Relaxed structures from a DFT study of interstitial Pd inside the layer in free-standing monolayer 2H-WSe2

They can include metastable forms and reference structures, such as a clean host or a free molecule. Learned potentials proposed many of the starting structures, and made any amorphous part.

A slab (PdSe72W36, charge +2), relaxed in r2SCAN+rVV10:
109
Lattice="19.7951 0 0 -9.8975 17.143 0 0 0 19" pbc="T T F"
Se 7.723 15.886 7.424
Se 16.531 1.968 7.938
Se 6.463 13.174 7.888
Se 9.972 13.329 7.938
Se 4.744 16.15 7.888
Se 13.162 1.923 7.971
Se 11.532 4.767 8.022
Se 14.843 4.784 7.997
Se -1.625 4.863 8.031
Se 1.678 4.925 8.035
Se -3.297 7.644 8.024
Se 9.896 7.601 8.022
Se 13.195 7.616 8.006
Se 4.915 10.428 8.004
Se 8.248 10.434 7.971
Se -4.925 10.463 8.024
Se -1.638 10.481 8.034
Se 1.635 10.467 8.036
Se 11.566 10.459 7.997
Se -6.497 13.301 8.031
Se -0.014 13.323 8.036
Se 3.219 13.285 7.964
Se -4.791 16.131 8.035
Se 1.592 16.183 8.004
Se 6.566 1.904 8.132
Se 9.872 1.914 8.052
Se 0.032 2.049 8.091
Se 4.934 4.731 8.132
Se 8.229 4.749 8.075
Se 3.316 7.639 8.077
Se 6.595 7.59 8.052
Se 0.004 7.67 8.062
Se -3.252 13.308 8.062
Se -8.104 16.143 8.091
Se -1.622 16.193 8.077
Se 3.203 1.847 8.311
Pd 9.329 16.812 8.93
W 8.127 14.27 9.415
W 6.527 17.044 9.415
W 13.153 0.011 9.634
W 14.841 2.843 9.618
W 6.588 11.382 9.634
W 9.885 11.428 9.618
W 4.888 14.249 9.572
W 9.923 0.006 9.72
W 11.553 2.861 9.686
W -1.656 2.991 9.699
W -3.308 5.739 9.684
W 9.901 5.714 9.707
W 13.196 5.718 9.677
W -1.661 8.602 9.713
W 1.658 8.603 9.734
W 4.968 8.587 9.72
W 8.256 8.572 9.686
W 11.552 8.566 9.677
W 14.835 8.563 9.688
W -6.579 11.406 9.684
W -3.277 11.401 9.713
W 0.004 11.429 9.712
W 3.292 11.426 9.68
W -8.133 14.21 9.699
W -1.617 14.274 9.734
W 1.646 14.278 9.68
W 4.959 2.861 9.837
W 8.254 2.854 9.755
W 6.601 5.718 9.755
W 0.008 5.795 9.754
W 3.312 5.778 9.786
W -4.873 14.25 9.754
W -3.236 17.119 9.786
W 1.616 3.284 9.87
W -6.243 16.898 9.87
W 1.35 0.777 9.962
Se 8.243 16.186 11.015
Se 16.522 1.814 11.205
Se 6.595 13.349 11.209
Se 9.833 13.398 11.205
Se 4.963 16.177 11.209
Se 13.227 1.898 11.32
Se 14.842 4.727 11.321
Se 8.259 10.503 11.32
Se 11.517 10.487 11.321
Se 3.318 13.343 11.324
Se 9.94 1.913 11.39
Se -1.691 4.846 11.39
Se 8.276 4.776 11.405
Se 11.564 4.763 11.357
Se -3.323 7.63 11.364
Se 6.628 7.649 11.39
Se 9.908 7.63 11.357
Se 13.187 7.612 11.354
Se -0.021 7.703 11.405
Se 3.333 7.707 11.418
Se -4.95 10.447 11.364
Se -1.639 10.481 11.392
Se 1.665 10.509 11.384
Se 4.964 10.51 11.354
Se -6.545 13.253 11.39
Se -3.235 13.27 11.405
Se 0.038 13.327 11.384
Se -1.555 16.174 11.418
Se 1.688 16.184 11.355
Se 3.264 1.882 11.486
Se 6.641 1.904 11.458
Se -0.021 2.171 11.536
Se 4.971 4.796 11.458
Se -8.026 16.036 11.536
Se 1.668 5.027 11.576
Se -4.708 16.071 11.576

A slab (PdSe72W36, charge +2), relaxed in r2SCAN+rVV10:
109
Lattice="19.7951 0 0 -9.8975 17.143 0 0 0 19" pbc="T T F"
Pd 9.897 17.105 7.119
Se -8.125 16.102 8.447
Se 8.126 16.102 8.447
Se 3.315 1.906 8.5
Se 6.615 1.893 8.532
Se 9.898 1.884 8.542
Se 13.181 1.893 8.533
Se 16.481 1.907 8.5
Se 0.001 2.018 8.459
Se 8.248 4.748 8.542
Se 11.548 4.749 8.542
Se -1.664 4.78 8.521
Se 1.665 4.78 8.521
Se 4.956 4.752 8.535
Se 14.84 4.752 8.536
Se -3.297 7.613 8.54
Se 0.001 7.612 8.54
Se 3.298 7.613 8.54
Se 6.601 7.603 8.544
Se 9.898 7.592 8.543
Se 13.196 7.603 8.544
Se -4.942 10.448 8.539
Se 4.943 10.448 8.54
Se 8.242 10.445 8.536
Se 11.555 10.445 8.536
Se -1.651 10.462 8.544
Se 1.652 10.462 8.544
Se -6.584 13.291 8.523
Se -3.284 13.311 8.533
Se 0.001 13.311 8.544
Se 3.285 13.311 8.533
Se 6.585 13.291 8.523
Se 9.898 13.283 8.493
Se -4.914 16.166 8.518
Se -1.643 16.174 8.538
Se 1.644 16.174 8.538
Se 4.915 16.166 8.518
W 9.898 17.116 10.075
W 3.321 0 10.159
W 16.475 0.001 10.159
W 4.954 2.837 10.191
W 8.255 2.844 10.209
W 11.541 2.845 10.209
W 14.842 2.837 10.191
W 1.666 2.859 10.168
W 18.131 2.858 10.168
W 0.001 5.698 10.196
W 3.306 5.709 10.203
W 6.598 5.7 10.21
W 9.898 5.69 10.213
W 13.198 5.7 10.21
W 16.49 5.709 10.203
W 4.948 8.549 10.213
W 11.542 8.55 10.21
W 14.849 8.55 10.213
W -1.647 8.559 10.211
W 1.648 8.559 10.212
W 8.254 8.55 10.21
W -3.303 11.414 10.21
W 0 11.407 10.213
W 3.304 11.414 10.21
W 6.592 11.403 10.201
W 9.898 11.404 10.192
W 13.204 11.403 10.201
W 8.269 14.244 10.165
W 11.528 14.245 10.165
W -4.939 14.261 10.19
W -1.646 14.272 10.209
W 1.647 14.273 10.209
W 4.94 14.261 10.19
W -3.295 17.13 10.199
W 0 17.121 10.211
W 3.296 17.129 10.199
Se 0.001 1.849 11.777
Se 3.294 1.887 11.845
Se 16.502 1.888 11.845
Se -6.61 13.326 11.85
Se 6.611 13.326 11.85
Se -8.271 16.192 11.775
Se 8.272 16.192 11.775
Se 6.598 1.891 11.868
Se 9.898 1.884 11.879
Se 13.198 1.891 11.869
Se -1.65 4.74 11.859
Se 1.651 4.74 11.859
Se 4.948 4.737 11.869
Se 8.245 4.745 11.88
Se 11.551 4.745 11.88
Se 14.849 4.737 11.869
Se -3.295 7.603 11.88
Se 0.001 7.595 11.874
Se 3.296 7.603 11.88
Se 6.602 7.602 11.88
Se 9.898 7.595 11.881
Se 13.195 7.602 11.88
Se -4.949 10.458 11.879
Se -1.653 10.463 11.88
Se 1.654 10.463 11.88
Se 4.951 10.457 11.879
Se 8.249 10.46 11.869
Se 11.547 10.46 11.869
Se -3.3 13.322 11.874
Se 0.001 13.315 11.878
Se 3.301 13.321 11.874
Se 9.898 13.311 11.855
Se -4.959 16.174 11.851
Se -1.655 16.177 11.876
Se 1.656 16.177 11.876
Se 4.96 16.174 11.851

A slab (PdSe72W36, charge +2, net moment 2 μB), relaxed in r2SCAN+rVV10:
109
Lattice="19.7951 0 0 -9.8975 17.143 0 0 0 19" pbc="T T F"
Se -1.641 4.957 7.735
Se 4.71 16.073 7.715
Se 6.645 1.923 7.832
Se 9.915 1.918 7.826
Se 13.199 1.898 7.836
Se 0.029 2.109 7.809
Se 4.988 4.793 7.833
Se 8.275 4.779 7.832
Se 11.563 4.768 7.836
Se 14.862 4.756 7.838
Se 1.696 4.907 7.784
Se 6.621 7.631 7.826
Se 9.911 7.627 7.831
Se 13.197 7.622 7.828
Se -3.317 7.668 7.832
Se 0.013 7.689 7.832
Se 3.327 7.661 7.829
Se -4.952 10.482 7.829
Se -1.654 10.487 7.823
Se 1.632 10.479 7.82
Se 4.937 10.463 7.826
Se 8.247 10.473 7.831
Se 11.545 10.481 7.836
Se -6.531 13.311 7.797
Se -3.272 13.315 7.834
Se -0.018 13.32 7.822
Se 3.225 13.273 7.824
Se 6.504 13.274 7.815
Se 8.04 16.086 7.81
Se -4.79 16.15 7.761
Se -1.619 16.188 7.824
Se 1.582 16.173 7.826
Se 16.559 1.839 7.908
Se 3.359 1.934 7.871
Se 9.879 13.351 7.854
Se -8.059 16.108 7.879
W 9.887 0.013 9.5
Pd 1.016 0.513 9.5
W 18.364 0.717 9.5
W 14.844 2.848 9.5
W 5.011 2.892 9.5
W 8.283 2.872 9.5
W 11.559 2.857 9.5
W 1.715 3.12 9.5
W -1.628 3.254 9.5
W 6.628 5.739 9.5
W 9.917 5.727 9.5
W 13.215 5.72 9.5
W -3.289 5.765 9.5
W 0.023 5.792 9.5
W 3.33 5.768 9.5
W -1.656 8.606 9.5
W 1.667 8.606 9.5
W 4.973 8.581 9.5
W 8.259 8.576 9.5
W 11.556 8.575 9.5
W 14.83 8.59 9.5
W -6.589 11.439 9.5
W -3.295 11.418 9.5
W -0.011 11.427 9.5
W 3.27 11.395 9.5
W 6.575 11.405 9.5
W 9.889 11.429 9.5
W -8.157 14.162 9.5
W 4.842 14.234 9.5
W 8.118 14.19 9.5
W -4.903 14.291 9.5
W -1.635 14.284 9.5
W 1.607 14.263 9.5
W 6.182 16.846 9.5
W -6.288 17.06 9.5
W -3.244 17.139 9.5
W 3.223 17.107 9.5
Se 16.559 1.839 11.092
Se 3.36 1.934 11.129
Se 9.879 13.351 11.147
Se -8.059 16.108 11.121
Se 6.645 1.923 11.168
Se 9.915 1.918 11.175
Se 13.199 1.898 11.164
Se 0.029 2.109 11.192
Se 4.988 4.793 11.168
Se 8.275 4.779 11.168
Se 11.563 4.768 11.164
Se 14.862 4.756 11.162
Se 1.696 4.907 11.216
Se 6.621 7.631 11.175
Se 9.911 7.627 11.169
Se 13.197 7.621 11.172
Se -3.317 7.668 11.169
Se 0.013 7.689 11.168
Se 3.327 7.661 11.171
Se -4.952 10.482 11.172
Se -1.654 10.487 11.178
Se 1.632 10.479 11.181
Se 4.937 10.463 11.174
Se 8.247 10.473 11.169
Se 11.545 10.481 11.164
Se -6.531 13.311 11.203
Se -3.272 13.315 11.166
Se -0.018 13.32 11.178
Se 3.225 13.273 11.177
Se 6.504 13.274 11.185
Se 8.04 16.086 11.191
Se -4.79 16.15 11.239
Se -1.619 16.188 11.176
Se 1.582 16.173 11.174
Se -1.641 4.957 11.266
Se 4.71 16.073 11.285

A slab (PdSe72W36), relaxed in r2SCAN+rVV10:
109
Lattice="19.7951 0 0 -9.8975 17.143 0 0 0 19" pbc="T T F"
Se 7.652 15.842 7.343
Se 13.149 1.911 8.024
Se 16.506 1.97 7.955
Se 14.832 4.788 8.014
Se -1.632 4.857 8.045
Se 13.188 7.61 8.033
Se -3.289 7.651 8.033
Se 8.233 10.426 8.023
Se 11.566 10.444 8.014
Se -4.913 10.463 8.033
Se 6.494 13.194 7.96
Se -6.503 13.295 8.045
Se 3.243 13.297 8.032
Se 9.963 13.303 7.955
Se 4.779 16.164 7.96
Se 9.855 1.903 8.111
Se 0.033 2.08 8.111
Se 8.212 4.737 8.133
Se 1.683 4.845 8.099
Se 11.514 4.754 8.065
Se 3.313 7.62 8.126
Se 6.58 7.577 8.111
Se 9.878 7.588 8.065
Se 0.02 7.655 8.085
Se 4.924 10.432 8.069
Se -1.623 10.487 8.063
Se 1.653 10.471 8.084
Se -3.254 13.326 8.085
Se 0.001 13.332 8.084
Se -8.076 16.125 8.111
Se -4.857 16.171 8.099
Se -1.639 16.196 8.126
Se 1.603 16.185 8.07
Se 6.554 1.904 8.178
Se 4.929 4.717 8.178
Se 3.237 1.865 8.289
Pd 9.404 16.854 8.484
W 8.205 14.299 9.446
W 6.592 17.093 9.446
W 14.835 2.858 9.647
W 9.896 11.412 9.647
W 4.919 14.265 9.636
W 13.169 0.008 9.697
W 11.54 2.856 9.735
W -1.677 2.968 9.707
W 13.189 5.712 9.702
W -3.316 5.753 9.691
W -1.651 8.593 9.729
W 8.247 8.56 9.734
W 11.545 8.56 9.702
W 14.844 8.566 9.698
W -6.569 11.388 9.691
W -3.277 11.41 9.729
W 0.012 11.432 9.75
W 3.302 11.43 9.738
W 6.595 11.394 9.697
W -8.162 14.2 9.707
W 1.656 14.282 9.738
W 9.912 -0.001 9.776
W 8.235 2.845 9.811
W 3.3 5.746 9.82
W 6.585 5.703 9.811
W 9.89 5.706 9.754
W 0.013 5.778 9.768
W 1.655 8.595 9.771
W 4.959 8.579 9.776
W -4.883 14.259 9.768
W -1.623 14.273 9.771
W -3.268 17.122 9.82
W 4.919 2.836 9.864
W 1.569 3.083 9.874
W -6.44 16.954 9.874
W 0.855 0.489 10.274
Se 8.445 16.3 11.052
Se 16.496 1.823 11.229
Se 6.658 13.398 11.246
Se 9.83 13.368 11.229
Se 5.039 16.203 11.247
Se 14.846 4.742 11.342
Se 11.533 10.48 11.342
Se 9.926 1.905 11.442
Se 13.231 1.91 11.362
Se 11.564 4.762 11.396
Se -1.707 4.851 11.387
Se -3.319 7.633 11.375
Se 6.617 7.637 11.442
Se 9.91 7.627 11.396
Se 13.194 7.614 11.366
Se -0.021 7.675 11.425
Se -4.943 10.446 11.375
Se -1.643 10.476 11.408
Se 1.663 10.502 11.425
Se 4.971 10.51 11.411
Se 8.273 10.497 11.361
Se -6.547 13.233 11.387
Se -3.258 13.281 11.425
Se 0.033 13.326 11.425
Se 3.339 13.352 11.381
Se 1.694 16.186 11.411
Se 3.179 1.831 11.485
Se 6.599 1.888 11.501
Se 4.938 4.765 11.501
Se 8.263 4.766 11.457
Se 1.639 4.928 11.538
Se 3.311 7.673 11.456
Se -4.806 16.092 11.538
Se -1.593 16.168 11.457
Se -0.127 2.241 11.657
Se -8.017 15.906 11.657

A slab (PdSe72W36), relaxed in r2SCAN+rVV10:
109
Lattice="19.7951 0 0 -9.8975 17.143 0 0 0 19" pbc="T T F"
Se 14.849 4.759 7.636
Se -1.672 5.01 7.556
Se 13.179 7.625 7.641
Se -3.327 7.708 7.621
Se 0.019 7.713 7.639
Se -4.955 10.51 7.641
Se -1.646 10.52 7.638
Se 1.655 10.5 7.645
Se 4.801 16.095 7.58
Se 16.601 1.831 7.739
Se 6.572 1.896 7.731
Se 9.886 1.907 7.672
Se 13.212 1.893 7.657
Se -0.014 2.202 7.691
Se 4.943 4.726 7.715
Se 8.235 4.748 7.685
Se 11.54 4.754 7.656
Se 1.672 4.871 7.656
Se 3.326 7.645 7.671
Se 6.603 7.604 7.674
Se 9.889 7.611 7.661
Se 4.96 10.474 7.665
Se 8.254 10.474 7.694
Se 11.541 10.484 7.687
Se -3.297 13.341 7.696
Se -0.009 13.345 7.654
Se 3.271 13.298 7.661
Se 6.588 13.312 7.702
Se 8.175 16.117 7.717
Se -4.894 16.153 7.725
Se -1.653 16.194 7.693
Se 1.611 16.183 7.664
Se 9.931 13.348 7.762
Se -6.596 13.362 7.767
Se 3.245 1.834 7.882
Se -8.352 16.267 8.253
W 9.897 0.005 9.341
W 11.557 2.848 9.322
W 14.869 2.853 9.304
W -1.648 3.302 9.316
W 9.899 5.709 9.329
W 13.204 5.713 9.303
W -3.329 5.82 9.293
W -0.001 5.844 9.326
W -4.968 8.607 9.299
W -1.656 8.629 9.3
W 1.663 8.622 9.32
W 4.967 8.585 9.337
W 8.249 8.553 9.339
W 11.542 8.557 9.325
W -3.291 11.421 9.328
W 0.005 11.445 9.318
W 3.293 11.411 9.329
W -1.63 14.277 9.35
W 1.634 14.271 9.329
W 4.881 14.256 9.346
W 6.319 16.881 9.348
W 3.268 17.115 9.326
W 18.551 0.782 9.382
W 4.952 2.853 9.413
W 8.254 2.851 9.361
W 1.629 3.133 9.437
W 6.595 5.713 9.356
W 3.309 5.762 9.359
W -6.568 11.398 9.352
W 6.581 11.41 9.354
W 9.896 11.411 9.377
W 8.233 14.188 9.409
W -4.886 14.272 9.425
W -3.265 17.126 9.4
W 11.575 14.145 9.539
W -6.351 16.967 9.555
Pd 1.202 0.67 10.226
Se 16.581 1.847 10.897
Se 9.923 1.91 11.009
Se 13.226 1.906 10.975
Se 4.953 4.786 11.039
Se 8.262 4.767 11.011
Se 11.563 4.76 10.977
Se 14.856 4.766 10.96
Se 6.603 7.619 11.012
Se 9.904 7.604 10.998
Se 13.2 7.61 10.973
Se -3.329 7.702 10.967
Se -0.002 7.732 10.986
Se 3.314 7.679 11.003
Se 8.236 10.44 11.018
Se 11.559 10.435 11.012
Se -4.928 10.456 11.003
Se -1.638 10.494 10.988
Se 1.644 10.497 10.998
Se 4.939 10.469 11.014
Se -3.232 13.28 11.035
Se 0.011 13.324 11.007
Se 3.255 13.292 11.007
Se 6.535 13.291 11.036
Se -1.591 16.176 11.031
Se 1.625 16.18 10.998
Se 3.298 1.912 11.136
Se 6.627 1.91 11.058
Se -1.703 5.046 11.057
Se 1.65 4.981 11.081
Se -6.499 13.203 11.097
Se 9.852 13.247 11.11
Se 4.784 16.102 11.099
Se 8.145 16.12 11.058
Se -0.142 2.374 11.211
Se -4.739 16.098 11.191
Se -7.909 15.833 11.444

A slab (PdSe72W36), relaxed in r2SCAN+rVV10:
109
Lattice="19.7951 0 0 -9.8975 17.143 0 0 0 19" pbc="T T F"
Se 7.704 15.875 7.414
Se 6.458 13.177 7.908
Se 4.743 16.145 7.907
Se 13.165 1.924 7.993
Se 16.539 1.955 7.961
Se 11.53 4.765 8.042
Se 14.852 4.789 8.02
Se -1.631 4.891 8.037
Se 9.892 7.6 8.042
Se 13.197 7.618 8.029
Se -3.294 7.658 8.041
Se 4.913 10.426 8.026
Se 8.248 10.436 7.993
Se -4.912 10.461 8.041
Se 11.575 10.464 8.019
Se -6.48 13.285 8.038
Se 3.216 13.284 7.988
Se 9.963 13.337 7.958
Se 1.589 16.183 8.027
Se 9.863 1.91 8.074
Se -0.005 2.056 8.133
Se 8.219 4.744 8.097
Se 1.668 4.918 8.067
Se 3.308 7.636 8.099
Se 6.586 7.585 8.074
Se 0.004 7.676 8.085
Se -1.632 10.486 8.055
Se 1.636 10.469 8.058
Se -3.248 13.308 8.085
Se -0.013 13.325 8.058
Se -8.12 16.113 8.131
Se -4.805 16.128 8.067
Se -1.63 16.189 8.1
Se 6.548 1.897 8.152
Se 4.918 4.721 8.152
Se 3.175 1.833 8.335
Pd 9.314 16.803 8.907
W 8.125 14.265 9.43
W 6.522 17.035 9.43
W 14.85 2.842 9.634
W 9.888 11.435 9.633
W 4.886 14.249 9.592
W 9.915 0.003 9.74
W 13.152 0.008 9.652
W 11.547 2.859 9.703
W -1.676 3.04 9.717
W 9.896 5.712 9.723
W 13.195 5.715 9.693
W -3.298 5.766 9.703
W -1.66 8.61 9.734
W 4.961 8.584 9.74
W 8.25 8.567 9.702
W 11.548 8.567 9.693
W 14.843 8.57 9.706
W -6.553 11.402 9.703
W -3.271 11.4 9.734
W 0.007 11.433 9.734
W 3.291 11.425 9.701
W 6.583 11.384 9.652
W -8.111 14.172 9.716
W 1.643 14.279 9.701
W 8.241 2.848 9.773
W 6.588 5.711 9.773
W 0.001 5.806 9.775
W 3.301 5.777 9.807
W 1.654 8.608 9.756
W -4.87 14.241 9.775
W -1.616 14.271 9.756
W -3.244 17.112 9.807
W 4.934 2.848 9.854
W 1.595 3.254 9.889
W -6.285 16.897 9.888
W 1.285 0.744 9.997
Se 8.202 16.162 11.083
Se 16.525 1.79 11.203
Se 6.598 13.356 11.224
Se 9.813 13.408 11.206
Se 4.968 16.177 11.225
Se 13.231 1.901 11.332
Se 14.849 4.729 11.331
Se 8.262 10.504 11.331
Se 11.522 10.492 11.332
Se 3.318 13.343 11.343
Se 9.932 1.912 11.405
Se 8.266 4.771 11.418
Se 11.562 4.761 11.371
Se -1.699 4.874 11.424
Se -3.322 7.643 11.386
Se 6.622 7.643 11.405
Se 9.905 7.63 11.371
Se 13.188 7.612 11.364
Se -0.021 7.709 11.425
Se 3.326 7.703 11.438
Se -4.939 10.445 11.386
Se -1.633 10.486 11.414
Se 1.666 10.512 11.405
Se 4.965 10.509 11.372
Se -6.53 13.236 11.421
Se -3.233 13.27 11.425
Se 0.04 13.329 11.406
Se -1.564 16.171 11.438
Se 1.687 16.187 11.372
Se 3.243 1.872 11.499
Se 6.623 1.899 11.475
Se -0.068 2.172 11.544
Se 4.957 4.785 11.475
Se -8.055 15.999 11.543
Se 1.656 5.018 11.586
Se -4.726 16.068 11.585

A slab (PdSe72W36, net moment 2 μB), relaxed in r2SCAN+rVV10:
109
Lattice="19.7951 0 0 -9.8975 17.143 0 0 0 19" pbc="T T F"
Se -1.657 5.017 7.429
Se 4.724 16.069 7.429
Se 13.169 1.901 7.536
Se 16.547 1.875 7.535
Se 0.036 2.149 7.492
Se 14.836 4.788 7.536
Se 8.054 16.037 7.492
Se 9.864 1.912 7.595
Se 1.689 4.844 7.598
Se 8.233 4.763 7.629
Se 11.527 4.773 7.585
Se 3.322 7.632 7.621
Se 6.607 7.614 7.638
Se 9.889 7.631 7.629
Se 13.173 7.644 7.595
Se -3.325 7.703 7.566
Se 0.025 7.703 7.58
Se 4.949 10.45 7.621
Se -4.958 10.506 7.623
Se -1.66 10.508 7.596
Se 1.642 10.481 7.593
Se -0.033 13.326 7.596
Se 3.239 13.269 7.58
Se 6.547 13.258 7.599
Se -1.68 16.183 7.623
Se 1.564 16.17 7.566
Se 6.571 1.902 7.667
Se 4.948 4.734 7.665
Se 8.272 10.491 7.665
Se 11.536 10.5 7.667
Se -3.312 13.341 7.656
Se 3.289 1.799 7.786
Se -6.587 13.346 7.763
Se 9.984 13.394 7.786
Se -4.954 16.174 7.762
Se -8.226 16.177 7.958
W 18.47 0.765 9.077
W -1.606 3.276 9.144
W 6.257 16.896 9.144
W 11.548 2.851 9.232
W 14.845 2.858 9.163
W 13.202 5.716 9.232
W -3.306 5.784 9.203
W -0.008 5.808 9.238
W -1.651 8.607 9.249
W 4.863 14.245 9.238
W 1.618 14.268 9.249
W 3.235 17.114 9.203
W 6.65 0.001 9.343
W 9.878 0.003 9.261
W 8.25 2.86 9.297
W 1.681 3.002 9.3
W 6.6 5.715 9.309
W 9.897 5.714 9.278
W 3.304 5.75 9.304
W 1.662 8.603 9.271
W 4.953 8.569 9.298
W 8.248 8.569 9.309
W 11.545 8.567 9.297
W 14.834 8.587 9.261
W -6.574 11.383 9.343
W -3.287 11.422 9.297
W -0.003 11.43 9.268
W 3.278 11.401 9.272
W 6.569 11.406 9.304
W 8.139 14.186 9.301
W -1.638 14.278 9.297
W 4.954 2.851 9.364
W 9.905 11.427 9.364
W -4.884 14.248 9.403
W -8.115 14.245 9.556
W -6.497 17.047 9.556
Pd -9.293 16.792 10.063
Se 16.593 1.848 10.701
Se 9.927 1.91 10.929
Se 13.231 1.9 10.858
Se -0.038 2.072 10.907
Se 11.57 4.748 10.907
Se 14.868 4.734 10.858
Se -3.31 7.646 10.906
Se 13.207 7.591 10.929
Se 0 7.679 10.924
Se -1.633 10.47 10.944
Se 1.637 10.483 10.947
Se 0.013 13.322 10.944
Se 3.247 13.303 10.924
Se 8.083 16.14 10.907
Se 1.62 16.186 10.906
Se 3.281 1.949 11.044
Se 6.634 1.92 11.003
Se 4.949 4.788 10.987
Se 8.265 4.765 10.959
Se -1.675 4.942 10.955
Se 1.628 4.869 10.968
Se 3.297 7.649 10.962
Se 6.6 7.618 10.972
Se 9.903 7.602 10.96
Se -4.909 10.428 10.973
Se 11.552 10.437 11.003
Se 4.921 10.463 10.963
Se 8.225 10.462 10.988
Se -3.215 13.284 11.008
Se 6.494 13.298 10.968
Se 9.849 13.326 11.045
Se 4.78 16.122 10.955
Se -1.589 16.18 10.973
Se -6.453 13.173 11.091
Se -4.738 16.144 11.091
Se -7.704 15.876 11.571

A slab (PdSe72W36, charge +1, net moment 1 μB), relaxed in r2SCAN+rVV10:
109
Lattice="19.7951 0 0 -9.8975 17.143 0 0 0 19" pbc="T T F"
Se 7.714 15.882 7.419
Se 6.46 13.175 7.897
Se 9.967 13.334 7.95
Se 4.743 16.148 7.897
Se 13.164 1.924 7.983
Se 16.533 1.962 7.95
Se 11.531 4.766 8.032
Se 14.846 4.788 8.008
Se -1.629 4.879 8.033
Se 9.894 7.601 8.032
Se 13.196 7.617 8.019
Se -3.296 7.651 8.034
Se 4.913 10.426 8.015
Se 8.249 10.436 7.983
Se -4.919 10.461 8.034
Se -1.635 10.483 8.047
Se 1.635 10.468 8.048
Se 11.571 10.461 8.008
Se -6.485 13.291 8.033
Se -0.013 13.324 8.048
Se 3.217 13.285 7.977
Se 1.59 16.183 8.015
Se 6.557 1.901 8.142
Se 9.868 1.912 8.063
Se 0.012 2.048 8.112
Se 4.926 4.727 8.142
Se 8.224 4.747 8.086
Se 1.671 4.921 8.052
Se 3.312 7.637 8.089
Se 6.59 7.588 8.063
Se 0.004 7.674 8.075
Se -3.249 13.307 8.074
Se -8.115 16.128 8.111
Se -4.799 16.128 8.052
Se -1.626 16.191 8.089
Se 3.189 1.84 8.323
Pd 9.319 16.806 8.92
W 8.123 14.269 9.422
W 6.522 17.04 9.423
W 13.151 0.008 9.643
W 14.845 2.846 9.627
W 6.584 11.383 9.643
W 9.889 11.431 9.627
W 4.888 14.249 9.582
W 9.919 0.005 9.73
W 11.549 2.861 9.694
W -1.666 3.019 9.708
W 9.898 5.714 9.715
W 13.195 5.716 9.686
W -3.305 5.752 9.695
W -1.66 8.605 9.725
W 1.656 8.605 9.746
W 4.964 8.586 9.73
W 8.253 8.57 9.694
W 11.549 8.567 9.686
W 14.84 8.566 9.698
W -6.567 11.403 9.695
W -3.275 11.401 9.725
W 0.006 11.431 9.724
W 3.291 11.425 9.691
W -8.115 14.189 9.707
W -1.616 14.273 9.746
W 1.644 14.279 9.691
W 4.948 2.856 9.845
W 8.248 2.851 9.763
W 6.594 5.715 9.763
W 0.004 5.802 9.766
W 3.307 5.776 9.797
W -4.87 14.244 9.765
W -3.241 17.117 9.797
W 1.603 3.269 9.88
W -6.264 16.895 9.88
W 1.322 0.762 9.975
Se 8.224 16.176 11.047
Se 16.521 1.802 11.203
Se 6.596 13.352 11.217
Se 9.822 13.404 11.203
Se 4.964 16.177 11.217
Se 13.228 1.9 11.325
Se 14.844 4.729 11.328
Se 8.261 10.504 11.325
Se 11.519 10.489 11.328
Se 3.319 13.344 11.333
Se 9.936 1.913 11.398
Se 8.271 4.774 11.411
Se 11.562 4.762 11.365
Se -1.695 4.86 11.41
Se -3.323 7.636 11.377
Se 6.625 7.646 11.398
Se 9.906 7.63 11.365
Se 13.187 7.612 11.36
Se -0.021 7.706 11.417
Se 3.33 7.704 11.429
Se -4.945 10.446 11.377
Se -1.636 10.483 11.404
Se 1.666 10.511 11.395
Se 4.964 10.509 11.364
Se -6.536 13.243 11.409
Se -3.233 13.27 11.417
Se 0.039 13.329 11.395
Se -1.559 16.173 11.428
Se 1.687 16.186 11.364
Se 3.254 1.877 11.492
Se 6.632 1.902 11.466
Se -0.043 2.166 11.538
Se 4.964 4.79 11.467
Se -8.042 16.021 11.538
Se 1.661 5.021 11.581
Se -4.717 16.069 11.58
